Relaxed structures: MgGa2Se2Te2

In MgGa2Se2Te2, every Mg atom was replaced by Ca or Cd. Each began in the structure of MgGa2Se2Te2, and the atoms and the lattice relaxed within its symmetry.

CaGa2Se2Te2 (C2), relaxed in LDA (GPAW):
{"group": "C2", "cell": {"a": 9.172, "b": 8.355, "c": 6.594, "beta": 131.23}, "sites": [["Ca", "2a", 0, 0.0044, 0], ["Ga", "2a", 0, 0.5109, 0], ["Ga", "2b", 0, 0.2684, 0.5], ["Se", "4c", 0.2, 0.3475, 0.9701], ["Te", "4c", 0.2016, 0.6768, 0.4377]]}

CdGa2Se2Te2 (C2), relaxed in PBEsol (our DFT code):
{"group": "C2", "cell": {"a": 8.261, "b": 11.179, "c": 5.893, "beta": 133.16}, "sites": [["Cd", "2a", 0, 0.0054, 0], ["Ga", "2a", 0, 0.5068, 0], ["Ga", "2b", 0, 0.2693, 0.5], ["Se", "4c", 0.2326, 0.3728, 0.9998], ["Te", "4c", 0.2139, 0.6526, 0.4762]]}

CdGa2Se2Te2 (C2), relaxed in LDA (GPAW):
{"group": "C2", "cell": {"a": 8.155, "b": 11.082, "c": 5.818, "beta": 133.36}, "sites": [["Cd", "2a", 0, 0.0054, 0], ["Ga", "2a", 0, 0.5074, 0], ["Ga", "2b", 0, 0.2685, 0.5], ["Se", "4c", 0.2372, 0.3724, 0.0063], ["Te", "4c", 0.213, 0.6532, 0.4786]]}

CdGa2Se2Te2 (C2), held on the lattice of MgGa2Se2Te2, relaxed in PBEsol (our DFT code):
{"group": "C2", "cell": {"a": 8.28, "b": 11.11, "c": 5.87, "beta": 133.01}, "sites": [["Cd", "2a", 0, 0.0046, 0], ["Ga", "2a", 0, 0.5071, 0], ["Ga", "2b", 0, 0.2689, 0.5], ["Se", "4c", 0.2324, 0.3726, 0.0006], ["Te", "4c", 0.2143, 0.6532, 0.4776]]}

CdGa2Se2Te2 (C2), held on the lattice of MgGa2Se2Te2, relaxed in LDA (GPAW):
{"group": "C2", "cell": {"a": 8.184, "b": 11.016, "c": 5.8, "beta": 133.14}, "sites": [["Cd", "2a", 0, 0.0046, 0], ["Ga", "2a", 0, 0.5077, 0], ["Ga", "2b", 0, 0.2682, 0.5], ["Se", "4c", 0.2366, 0.3723, 0.0062], ["Te", "4c", 0.2137, 0.6536, 0.4801]]}

CdGa2Se2Te2 (C2), held on the lattice of MgGa2Se2Te2, relaxed in r2SCAN (our DFT code):
{"group": "C2", "cell": {"a": 8.369, "b": 11.223, "c": 5.942, "beta": 133.08}, "sites": [["Cd", "2a", 0, 0.0047, 0], ["Ga", "2a", 0, 0.5066, 0], ["Ga", "2b", 0, 0.2695, 0.5], ["Se", "4c", 0.2262, 0.3749, 0.9903], ["Te", "4c", 0.2189, 0.6509, 0.4744]]}
